Relaxed structures from a DFT study of interstitial H near the interface of amorphous Al2O3 on amorphous InGaZn4O7

They can include metastable forms and reference structures, such as a clean host or a free molecule. Learned potentials proposed many of the starting structures, and made any amorphous part.

A periodic cell (Al52Ga11HIn11O155Zn44, charge +1), relaxed in r2SCAN:
274
Lattice="11 0 0 0 11 0 0 0 25.5228" pbc="T T T"
Zn 3.527 4.531 0.028
Al 3.62 1.387 0.074
O 8.47 7.64 0.149
Zn 0.53 1.361 0.241
Al 10.662 4.588 0.355
In 7.322 5.676 0.369
Zn 5.063 8.667 0.426
Ga 6.649 0.517 0.531
O 5.51 4.198 0.466
Zn 2.168 7.076 0.46
Zn 10.451 7.877 0.467
O 7.03 9.746 0.602
O 3.195 8.912 0.804
Zn 8.595 2.359 1.434
O 5.989 7.135 1.36
O 2.957 5.667 1.452
O 3.981 1.899 1.722
O 10.389 1.603 1.821
O 7.754 4.064 2.05
O 6.888 1.393 2.136
O 10.838 4.49 2.136
O 0.877 7.636 2.066
In 7.736 8.369 2.121
Zn 4.451 6.518 2.415
In 5.715 3.209 2.462
Zn 1.322 5.726 2.62
Zn 2.35 8.944 2.677
O 8.889 6.75 2.761
Zn 10.73 10.939 2.817
O 9.504 9.454 2.893
O 1.671 10.734 2.968
Ga 3.05 0.982 3.069
Zn 0.325 2.798 3.18
O 4.814 4.897 3.406
Zn 10.46 7.757 3.535
In 8.954 4.868 3.643
O 3.78 7.918 3.628
O 6.918 9.533 3.629
Zn 6.316 0.563 3.837
O 2.158 2.466 3.805
O 4.398 10.989 3.819
O 5.487 2.478 4.453
O 1.901 5.477 4.481
Zn 5.251 8.944 4.477
Ga 8.642 10.006 4.566
O 10.185 3.367 4.699
O 10.287 0.174 4.798
In 3.361 3.873 4.758
O 0.899 8.38 4.82
Zn 5.701 5.771 4.91
Zn 2.58 7.306 5.088
O 9.946 6.253 5.2
O 7.661 0.412 5.332
O 7.533 5.011 5.254
Zn 0.963 10.313 5.342
O 6.358 7.394 5.615
Zn 4.331 0.573 5.693
In 0.349 4.795 5.813
O 8.942 8.63 5.751
Zn 9.444 1.574 5.906
Ga 8.14 6.86 5.926
O 2.473 0.262 6.168
In 6.477 3.251 6.205
O 4.641 4.645 6.155
O 5.043 9.774 6.225
In 10.748 7.905 6.613
O 1.861 3.58 6.667
O 3.279 7.726 6.828
Zn 6.661 10.796 6.909
O 5.439 1.462 7.065
Zn 1.564 1.646 7.054
O 8.229 2.457 7.14
Zn 5.396 8.171 7.281
O 0.787 9.518 7.385
Zn 2.907 9.615 7.367
O 0.624 6.156 7.484
O 10.742 1.487 7.588
O 8.759 6.923 7.756
Zn 4.715 5.109 8.034
O 6.293 4.04 8.233
Zn 2.392 6.803 8.238
O 6.773 9.604 8.423
Zn 9.735 2.865 8.539
Ga 2.008 3.846 8.535
Zn 4.268 1.18 8.583
O 5.614 6.761 8.561
Zn 0.08 10.832 8.618
Zn 7.019 2.329 8.784
O 2.607 2.131 8.9
Zn 7.334 5.637 8.866
O 3.88 10.298 8.927
Zn 10.275 5.728 8.964
O 3.142 5.127 9.163
In 8.366 8.515 9.187
O 8.827 4.473 9.335
O 0.426 3.989 9.425
O 9.555 10.145 9.686
O 5.718 1.385 9.944
O 2.381 7.739 9.863
O 8.588 2.041 10.064
Zn 5.719 10.225 10.073
O 1.195 10.973 10.236
O 10.444 7.158 10.262
O 7.545 7.07 10.444
Zn 5.54 7.282 10.415
In 2.872 9.614 10.689
Ga 8.591 0.373 10.815
In 2.163 1.702 10.977
Ga 8.446 3.68 11.092
Ga 1.092 7.273 11.053
Zn 3.483 5.113 11.23
O 6.626 3.908 11.339
O 4.789 8.849 11.264
O 7.221 10.327 11.324
Ga 5.439 2.475 11.384
Zn 0.43 4.398 11.376
Zn 10.823 10.004 11.398
O 3.738 3.191 11.564
Zn 9 6.946 11.745
O 3.488 0.318 11.827
O 9.625 4.935 11.834
O 1.712 5.777 12.044
O 4.954 6.137 11.956
O 1.206 8.82 12.045
O 9.798 0.42 12.189
O 0.748 2.663 12.17
O 9.402 8.636 12.672
Zn 6.493 5.306 12.76
O 8.462 2.631 12.868
Zn 4.75 7.838 12.987
Zn 7.756 9.583 13.018
O 5.655 1.616 13.121
Ga 10.194 1.986 13.13
Al 4.138 0.533 13.421
O 8.018 6.219 13.617
Zn 0.026 8.581 13.68
Zn 9.683 5.27 13.78
O 3.015 7.533 13.863
Zn 4.311 3.278 13.982
Al 2.003 6.077 13.995
Ga 7.122 2.421 14.099
Zn 1.589 2.669 14.137
O 6.346 8.294 14.133
O 2.724 4.434 14.211
O 0.221 6.66 14.218
O 3.222 1.665 14.314
O 6.195 4.07 14.321
O 4.241 9.98 14.335
O 0.215 1.236 14.415
O 10.513 3.705 14.386
O 7.214 10.619 14.606
O 1.244 9.607 14.843
Al 2.869 8.916 14.927
Al 7.606 7.304 14.968
Al 5.796 9.739 15.254
Al 0.37 10.984 15.547
O 7.785 1.883 15.761
O 9.078 7.804 15.857
Al 8.129 0.176 15.972
Al 5.893 4.753 16.038
O 4.379 5.716 15.969
O 1.836 6.028 15.976
Al 0.179 6.707 16.044
O 9.714 10.415 15.965
O 4.59 3.258 16.134
Al 10.741 3.752 16.102
Al 2.971 4.441 16.095
O 1.487 3.255 16.239
O 6.925 6.337 16.276
O 5.324 0.151 16.562
O 10.089 5.403 16.575
O 3.211 8.411 16.579
O 6.388 8.892 16.712
O 7.362 4.122 17.007
Al 9.75 8.962 16.975
O 0.909 0.507 17.06
Al 4.823 1.786 17.068
O 0.345 8.182 17.081
O 9.843 2.827 17.239
Al 3.505 6.505 17.352
Al 1.611 1.983 17.495
Al 7.951 2.504 17.529
Al 8.477 5.407 17.458
O 7.73 0.033 17.731
Al 6.42 7.462 17.807
Al 1.942 8.659 17.815
O 3.28 1.532 17.92
O 3.067 4.744 17.874
Al 6.071 10.251 17.984
O 6.134 2.335 18.211
O 5.056 6.483 18.401
O 7.764 6.593 18.624
O 2.455 7.209 18.619
O 9.446 9.4 18.678
O 2.227 10.037 18.838
O 1.084 2.935 18.893
O 8.768 1.903 19.12
Al 10.186 3.061 19.085
O 9.159 4.569 19.055
O 5.935 8.805 19.073
Al 8.923 0.133 19.248
Al 3.321 0.354 19.246
O 5.077 0.12 19.355
Al 2.473 4.176 19.384
Al 5.672 3.072 19.713
O 3.89 3.129 20.034
O 1.153 5.272 20.056
Al 8.277 5.656 20.107
Al 5.16 5.971 20.069
O 0.732 8.407 20.14
Al 10.012 8.493 20.067
O 10.669 0.231 20.255
Al 2.038 6.964 20.323
O 6.414 4.669 20.355
Al 1.19 10.137 20.413
O 9.409 6.954 20.538
O 3.545 5.649 20.617
Al 4.994 8.689 20.57
O 7.734 10.799 20.566
O 2.43 0.438 20.792
Al 6.089 0.357 20.899
O 10.547 3.014 20.942
O 3.272 8.393 20.98
O 5.838 2.082 21.149
O 5.82 7.185 21.191
Al 0.645 4.309 21.402
O 9.495 9.168 21.644
Al 10.749 1.402 21.67
O 5.282 9.989 21.697
Al 4.116 2.684 21.814
O 2.272 3.711 22.049
O 8.259 5.51 22.019
O 1.815 6.673 22.133
Al 9.012 7.372 22.219
Al 8.385 10.46 22.238
O 0.932 10.074 22.376
O 9.261 1.065 22.541
Al 6.548 4.603 22.504
Al 3.32 5.396 22.486
Al 2.336 0.332 22.594
O 4.797 4.18 22.562
O 3.931 1.185 22.771
Al 2.915 8.127 22.752
O 1.07 1.638 22.944
O 10.837 4.846 22.894
O 6.826 0.339 22.978
O 7.588 7.986 22.994
O 7.738 3.356 23.055
Al 5.9 7.332 23.084
O 4.165 6.913 23.162
Al 9.116 4.526 23.28
O 10.409 7.502 23.311
Al 10.616 9.325 23.43
Al 5.042 10.611 23.409
Al 7.9 1.67 23.503
O 3.237 9.879 23.506
Al 0.837 6.387 23.666
Al 1.712 3.261 23.801
O 6.479 5.785 23.874
O 8.946 9.933 23.922
O 2.293 5.108 24.046
O 5.738 8.899 24.14
O 1.909 7.896 24.248
Al 7.675 8.888 24.589
O 3.155 2.82 24.757
Al 2.101 9.616 25.041
O 5.046 0.445 25.101
O 0.445 3.198 25.107
O 9.06 4.678 25.054
O 0.274 9.553 25.135
O 7.888 1.637 25.242
H 5.747 3.606 25.26
O 0.316 6.144 25.411
O 2.159 0.393 25.464

A periodic cell (Al52Ga11HIn11O155Zn44, charge +1), relaxed in r2SCAN:
274
Lattice="11 0 0 0 11 0 0 0 25.5228" pbc="T T T"
Al 3.597 1.355 0.052
Zn 3.581 4.405 0.051
O 8.55 7.742 0.139
Zn 0.537 1.316 0.191
O 5.61 3.92 0.157
Zn 4.988 8.509 0.293
Al 10.637 4.561 0.36
Zn 2.199 6.948 0.377
Zn 10.498 7.904 0.452
O 7.152 9.798 0.545
Ga 6.546 0.464 0.553
In 7.512 5.818 0.634
O 3.165 8.823 0.783
O 2.995 5.599 1.437
O 5.953 7.222 1.385
O 4.006 1.852 1.703
Zn 8.677 2.124 1.845
O 10.456 1.475 1.876
O 6.89 1.3 2.132
O 7.798 3.822 2.135
O 10.841 4.448 2.148
O 0.869 7.582 2.11
In 7.738 8.436 2.092
In 5.71 3.19 2.322
Zn 4.455 6.514 2.406
O 8.482 6.49 2.486
Zn 1.351 5.675 2.588
Zn 2.392 8.879 2.646
Zn 10.802 10.796 2.834
O 9.559 9.299 2.946
O 1.725 10.662 3
Ga 3.077 0.941 3.063
Zn 0.364 2.769 3.192
O 4.872 4.871 3.337
In 8.939 4.816 3.646
Zn 10.571 7.716 3.612
O 3.807 7.898 3.644
O 6.965 9.572 3.63
O 2.193 2.432 3.79
O 4.42 10.978 3.843
Zn 6.307 0.607 3.909
O 5.542 2.504 4.387
O 1.959 5.462 4.45
Zn 5.297 8.925 4.461
Ga 8.65 9.991 4.587
O 10.209 3.341 4.712
In 3.417 3.845 4.709
O 10.289 0.136 4.785
Zn 5.753 5.739 4.848
O 0.947 8.371 4.919
O 9.973 6.288 4.965
Zn 2.624 7.298 5.108
O 7.584 5.019 5.306
O 7.694 0.418 5.356
Zn 0.972 10.302 5.369
O 6.354 7.38 5.574
Zn 4.304 0.492 5.731
In 0.382 4.816 5.748
O 8.944 8.608 5.759
Zn 9.454 1.562 5.92
Ga 8.126 6.86 5.921
O 4.668 4.65 6.11
O 2.458 0.237 6.206
In 6.474 3.232 6.199
O 5.114 9.755 6.209
O 1.867 3.586 6.647
In 10.732 7.927 6.67
O 3.287 7.739 6.856
Zn 6.679 10.802 6.934
O 5.419 1.454 7.038
Zn 1.567 1.659 7.052
O 8.22 2.449 7.148
Zn 5.387 8.166 7.276
O 0.598 6.143 7.425
O 0.757 9.535 7.439
Zn 2.832 9.593 7.447
O 10.738 1.495 7.578
O 8.803 6.917 7.723
Zn 4.706 5.11 7.997
O 6.27 4.029 8.221
Zn 2.377 6.783 8.23
O 6.788 9.595 8.435
Zn 9.73 2.871 8.541
Ga 2.001 3.845 8.52
O 5.622 6.75 8.543
Zn 4.268 1.191 8.585
Zn 0.062 10.87 8.653
Zn 7.024 2.342 8.801
O 2.593 2.129 8.886
Zn 7.311 5.616 8.882
O 3.876 10.306 8.929
Zn 10.264 5.716 8.958
O 3.136 5.133 9.134
In 8.383 8.508 9.203
O 8.81 4.472 9.334
O 0.418 4.007 9.407
O 9.544 10.158 9.698
O 2.334 7.767 9.825
O 5.717 1.391 9.938
O 8.591 2.047 10.072
Zn 5.715 10.224 10.077
O 10.423 7.171 10.229
O 1.187 10.987 10.255
O 7.54 7.059 10.431
Zn 5.535 7.277 10.403
In 2.861 9.619 10.7
Ga 8.576 0.381 10.83
In 2.163 1.712 10.984
Ga 1.069 7.285 11.039
Ga 8.44 3.684 11.107
Zn 3.47 5.117 11.235
O 4.775 8.839 11.246
O 6.616 3.917 11.327
O 7.209 10.33 11.33
Ga 5.426 2.484 11.382
Zn 0.426 4.407 11.374
Zn 10.81 10.015 11.424
O 3.721 3.197 11.508
O 3.503 0.325 11.81
O 9.622 4.95 11.83
Zn 8.986 6.947 11.752
O 4.944 6.143 11.946
O 1.703 5.792 12.026
O 1.202 8.822 12.04
O 9.781 0.433 12.204
O 0.733 2.673 12.158
O 9.41 8.65 12.643
Zn 6.478 5.308 12.762
O 8.455 2.652 12.869
Zn 4.742 7.846 12.984
Zn 7.754 9.582 13.024
O 5.649 1.631 13.114
Ga 10.188 2.002 13.138
Al 4.135 0.542 13.413
O 8.007 6.234 13.602
Zn 0.018 8.587 13.689
Zn 9.672 5.284 13.788
O 3.011 7.539 13.868
Zn 4.311 3.279 14.039
Al 2.002 6.083 14.014
Ga 7.114 2.433 14.103
Zn 1.581 2.691 14.142
O 6.346 8.322 14.101
O 2.719 4.439 14.213
O 0.218 6.669 14.218
O 3.206 1.674 14.285
O 6.183 4.081 14.321
O 4.231 9.988 14.323
O 0.218 1.251 14.411
O 10.511 3.72 14.384
O 7.21 10.642 14.594
O 1.239 9.624 14.833
Al 2.862 8.926 14.934
Al 7.578 7.313 14.963
Al 5.79 9.762 15.241
Al 0.37 0.001 15.549
O 7.794 1.899 15.753
O 9.053 7.825 15.831
O 9.712 10.428 15.945
Al 8.129 0.192 15.963
Al 5.888 4.778 16.046
O 4.346 5.707 15.996
O 1.82 6.021 15.981
Al 0.176 6.714 16.048
O 4.582 3.258 16.141
Al 10.74 3.769 16.104
Al 2.958 4.445 16.13
O 1.481 3.265 16.248
O 6.84 6.369 16.235
O 5.315 0.169 16.54
O 10.088 5.417 16.575
O 3.188 8.423 16.584
O 6.365 8.905 16.692
O 7.376 4.149 16.98
Al 9.731 8.972 16.957
O 0.902 0.53 17.061
Al 4.822 1.794 17.089
O 0.328 8.194 17.067
O 9.84 2.853 17.242
Al 3.498 6.504 17.389
Al 1.599 2.004 17.516
Al 7.944 2.53 17.523
Al 8.512 5.39 17.513
O 7.725 0.034 17.714
Al 6.407 7.468 17.791
Al 1.921 8.662 17.82
O 3.27 1.552 17.929
O 3.061 4.734 17.918
Al 6.065 10.255 17.957
O 6.146 2.332 18.206
O 5.011 6.562 18.429
O 7.763 6.614 18.574
O 2.414 7.205 18.621
O 9.467 9.44 18.658
O 2.209 10.042 18.84
O 1.079 2.942 18.921
O 8.764 1.911 19.108
Al 10.178 3.085 19.093
O 9.153 4.586 19.075
O 5.958 8.836 19.069
Al 8.922 0.146 19.229
Al 3.304 0.362 19.24
O 5.062 0.141 19.31
Al 2.489 4.182 19.46
Al 5.729 3.095 19.722
Al 9.999 8.502 20.04
O 3.927 3.105 20.102
O 6.439 4.691 20.064
O 1.127 5.293 20.068
Al 8.176 5.633 20.137
Al 5.176 5.932 20.069
O 0.722 8.412 20.145
O 10.667 0.256 20.265
Al 2.01 6.963 20.326
Al 1.175 10.145 20.417
O 9.344 6.99 20.457
Al 5.003 8.65 20.549
O 3.556 5.587 20.641
O 7.731 10.8 20.55
Al 6.071 0.332 20.822
O 2.434 0.433 20.794
O 10.512 3.045 20.942
O 3.28 8.345 20.98
O 5.893 2.059 21.164
O 5.829 7.172 21.177
Al 0.562 4.365 21.423
O 9.524 9.186 21.629
Al 10.727 1.441 21.655
O 5.268 9.988 21.654
Al 4.212 2.638 21.844
O 8.348 5.582 22.027
O 2.175 3.756 22.062
O 1.809 6.64 22.144
Al 9.015 7.324 22.171
Al 8.39 10.454 22.21
O 0.95 10.059 22.368
O 9.192 1.143 22.482
Al 3.26 5.354 22.506
Al 2.327 0.322 22.586
Al 2.936 8.08 22.748
O 3.935 1.158 22.79
O 4.682 4.098 22.807
O 1.037 1.615 22.947
O 6.813 0.295 23.01
O 10.773 4.816 22.969
Al 5.959 7.267 23.05
O 7.614 8.013 22.962
O 4.192 6.857 23.17
O 7.513 3.424 23.349
Al 8.952 4.614 23.327
O 10.408 7.497 23.285
Al 7.803 1.701 23.364
Al 10.616 9.311 23.378
Al 5.039 10.564 23.378
O 3.242 9.844 23.501
Al 0.792 6.359 23.666
Al 1.629 3.272 23.791
Al 6.011 4.287 23.95
O 8.981 9.986 23.885
O 2.263 5.1 24.102
O 5.752 8.892 24.112
O 6.521 5.935 24.173
O 1.902 7.866 24.233
Al 7.718 8.916 24.544
O 3.021 2.76 24.784
Al 2.095 9.569 25.022
O 5.018 0.415 25.082
O 0.373 3.148 25.122
O 9.023 4.699 25.122
O 0.276 9.547 25.107
O 7.836 1.68 25.216
H 7.528 2.59 25.392
O 0.299 6.132 25.437
O 2.163 0.325 25.507

A periodic cell (Al52Ga11HIn11O155Zn44, net moment 1 μB), relaxed in r2SCAN:
274
Lattice="11 0 0 0 11 0 0 0 25.5228" pbc="T T T"
Zn 3.525 4.522 0.03
Al 3.615 1.381 0.065
O 8.47 7.643 0.142
Zn 0.528 1.358 0.257
Al 10.662 4.58 0.352
In 7.328 5.669 0.396
Zn 5.058 8.661 0.436
Ga 6.639 0.514 0.533
O 5.498 4.191 0.46
Zn 2.16 7.076 0.468
Zn 10.443 7.862 0.495
O 7.03 9.745 0.6
O 3.186 8.913 0.799
Zn 8.588 2.353 1.441
O 2.957 5.663 1.447
O 5.985 7.139 1.362
O 3.973 1.89 1.71
O 10.378 1.588 1.815
O 7.738 4.06 2.038
O 6.88 1.39 2.133
O 10.844 4.477 2.127
O 0.873 7.623 2.06
In 7.734 8.366 2.13
Zn 4.45 6.512 2.422
In 5.7 3.204 2.468
Zn 1.327 5.706 2.627
O 8.89 6.727 2.716
Zn 2.341 8.935 2.688
Zn 10.727 10.931 2.823
O 9.51 9.432 2.912
O 1.671 10.731 2.948
Ga 3.049 0.978 3.07
Zn 0.32 2.788 3.184
O 4.813 4.894 3.413
Zn 10.464 7.73 3.538
In 8.945 4.859 3.636
O 3.782 7.919 3.626
O 6.927 9.533 3.641
Zn 6.332 0.557 3.836
O 2.155 2.459 3.802
O 4.408 10.982 3.804
O 5.48 2.464 4.467
O 1.898 5.481 4.489
Zn 5.237 8.967 4.474
Ga 8.655 10.004 4.586
O 10.172 3.362 4.699
O 10.296 0.172 4.802
In 3.354 3.871 4.777
O 0.92 8.396 4.806
Zn 5.703 5.784 4.91
Zn 2.589 7.299 5.093
O 9.948 6.287 5.177
O 7.671 0.417 5.337
O 7.537 5.022 5.257
Zn 0.988 10.331 5.335
O 6.366 7.41 5.613
Zn 4.357 0.625 5.671
In 0.337 4.798 5.819
O 8.94 8.652 5.808
Zn 9.451 1.595 5.892
Ga 8.148 6.867 5.932
O 2.5 0.292 6.153
In 6.486 3.268 6.207
O 4.657 4.655 6.16
O 5.028 9.794 6.23
In 10.779 7.931 6.599
O 1.879 3.591 6.673
O 3.298 7.726 6.829
Zn 6.663 10.8 6.908
Zn 1.565 1.661 7.037
O 5.462 1.472 7.082
O 8.238 2.469 7.142
Zn 5.405 8.17 7.27
Zn 2.96 9.639 7.331
O 0.827 9.537 7.38
O 0.628 6.18 7.486
O 10.751 1.493 7.59
O 8.739 6.891 7.765
Zn 4.718 5.116 8.035
Zn 2.398 6.817 8.239
O 6.294 4.042 8.25
O 6.774 9.607 8.424
Zn 9.738 2.879 8.527
Ga 2.013 3.855 8.538
Zn 4.269 1.191 8.578
O 5.615 6.768 8.567
Zn 0.091 10.836 8.608
Zn 7.02 2.32 8.773
O 2.619 2.145 8.925
Zn 7.337 5.639 8.859
Zn 10.279 5.734 8.949
O 3.892 10.308 8.932
O 3.149 5.132 9.178
In 8.373 8.509 9.158
O 8.834 4.479 9.347
O 0.434 3.998 9.433
O 9.562 10.14 9.686
O 5.718 1.389 9.949
O 2.4 7.734 9.878
O 8.594 2.042 10.065
Zn 5.725 10.23 10.069
O 1.198 10.975 10.238
O 10.454 7.153 10.268
O 7.549 7.086 10.45
Zn 5.547 7.294 10.415
In 2.877 9.621 10.681
Ga 8.597 0.372 10.807
In 2.164 1.708 10.981
Ga 8.454 3.683 11.086
Ga 1.101 7.271 11.056
Zn 3.491 5.122 11.218
O 4.792 8.858 11.271
O 7.217 10.349 11.334
Ga 5.453 2.474 11.387
O 6.636 3.906 11.354
Zn 0.433 4.404 11.374
Zn 10.829 10 11.384
O 3.76 3.203 11.623
Zn 9.007 6.949 11.735
O 3.479 0.322 11.839
O 9.628 4.937 11.844
O 4.958 6.142 11.96
O 1.718 5.779 12.059
O 1.205 8.82 12.05
O 9.802 0.413 12.189
O 0.751 2.667 12.18
O 9.397 8.629 12.688
Zn 6.5 5.311 12.756
O 8.468 2.632 12.879
Zn 4.746 7.841 12.982
Zn 7.755 9.585 13.013
O 5.66 1.606 13.128
Ga 10.195 1.98 13.125
Al 4.136 0.54 13.428
O 8.016 6.216 13.629
Zn 0.027 8.584 13.678
Zn 9.684 5.274 13.783
Zn 4.295 3.295 13.922
O 3.016 7.536 13.871
Al 2.005 6.08 13.994
Ga 7.118 2.422 14.099
Zn 1.586 2.671 14.141
O 6.338 8.293 14.137
O 2.717 4.439 14.223
O 0.227 6.665 14.233
O 3.224 1.675 14.323
O 6.186 4.068 14.317
O 4.237 9.986 14.341
O 0.207 1.243 14.425
O 10.523 3.717 14.393
O 7.215 10.612 14.612
O 1.242 9.613 14.847
Al 2.868 8.922 14.929
Al 7.598 7.305 14.969
Al 5.793 9.737 15.253
Al 0.368 10.987 15.552
O 7.782 1.879 15.765
O 9.059 7.809 15.869
Al 8.126 0.174 15.975
Al 5.888 4.747 16.03
O 4.378 5.716 15.969
O 1.847 6.033 15.994
O 9.713 10.418 15.97
O 4.589 3.26 16.136
Al 10.745 3.758 16.107
Al 2.983 4.429 16.097
Al 0.191 6.704 16.054
O 1.489 3.255 16.247
O 6.919 6.335 16.278
O 5.323 0.152 16.564
O 10.093 5.409 16.586
O 3.206 8.417 16.581
O 6.369 8.888 16.715
O 7.362 4.122 16.999
Al 9.745 8.962 16.975
O 0.906 0.509 17.065
Al 4.821 1.787 17.064
O 0.341 8.185 17.082
O 9.844 2.831 17.238
Al 3.49 6.501 17.345
Al 1.611 1.983 17.5
Al 7.951 2.509 17.525
Al 8.471 5.413 17.453
O 7.726 0.02 17.732
Al 6.41 7.459 17.805
Al 1.938 8.661 17.815
O 3.28 1.527 17.921
O 3.07 4.737 17.878
Al 6.065 10.248 17.986
O 6.136 2.333 18.208
O 5.042 6.489 18.4
O 7.754 6.591 18.624
O 2.444 7.206 18.616
O 9.445 9.397 18.678
O 2.222 10.035 18.84
O 1.083 2.933 18.899
O 8.766 1.898 19.112
Al 10.182 3.061 19.083
O 9.149 4.565 19.052
O 5.935 8.803 19.076
Al 8.918 0.128 19.246
Al 3.318 0.352 19.25
O 5.074 0.118 19.359
Al 2.477 4.179 19.392
Al 5.673 3.066 19.711
O 3.891 3.119 20.032
O 1.144 5.271 20.051
Al 8.264 5.65 20.106
Al 5.154 5.964 20.064
O 0.726 8.405 20.14
Al 10.007 8.485 20.065
O 10.664 0.231 20.252
O 6.411 4.665 20.338
Al 2.032 6.962 20.32
Al 1.182 10.135 20.415
O 9.402 6.946 20.533
O 3.538 5.638 20.608
Al 4.992 8.679 20.569
O 7.73 10.797 20.563
O 2.425 0.431 20.793
Al 6.087 0.352 20.91
O 10.538 3.013 20.938
O 3.269 8.383 20.974
O 5.839 2.079 21.146
O 5.816 7.174 21.188
Al 0.638 4.307 21.397
O 9.485 9.162 21.634
Al 10.744 1.401 21.668
O 5.279 9.977 21.697
Al 4.117 2.678 21.812
O 2.268 3.709 22.038
O 8.249 5.506 22.016
O 1.812 6.668 22.127
Al 9.005 7.37 22.215
Al 8.383 10.455 22.235
O 0.921 10.072 22.376
O 9.255 1.063 22.535
Al 6.544 4.603 22.517
Al 3.313 5.39 22.483
Al 2.33 0.328 22.598
O 4.795 4.178 22.554
Al 2.912 8.12 22.75
O 3.93 1.176 22.76
O 1.067 1.639 22.929
O 10.83 4.845 22.884
O 6.82 0.335 22.965
O 7.734 3.351 23.049
O 7.582 7.987 22.988
Al 5.898 7.326 23.089
O 4.162 6.906 23.153
Al 9.112 4.523 23.28
O 10.406 7.498 23.298
Al 10.613 9.316 23.44
Al 5.036 10.596 23.41
Al 7.894 1.665 23.501
O 3.233 9.87 23.495
Al 0.833 6.383 23.665
Al 1.711 3.257 23.796
O 6.478 5.784 23.879
O 8.943 9.93 23.915
O 2.289 5.1 24.037
O 5.731 8.893 24.14
O 1.907 7.888 24.242
Al 7.673 8.885 24.592
O 3.159 2.815 24.74
O 9.062 4.671 25.048
Al 2.094 9.609 25.039
O 5.039 0.438 25.091
O 0.446 3.191 25.096
O 0.27 9.539 25.136
O 7.876 1.631 25.237
H 5.749 3.595 25.262
O 2.152 0.393 25.425
O 0.312 6.137 25.403
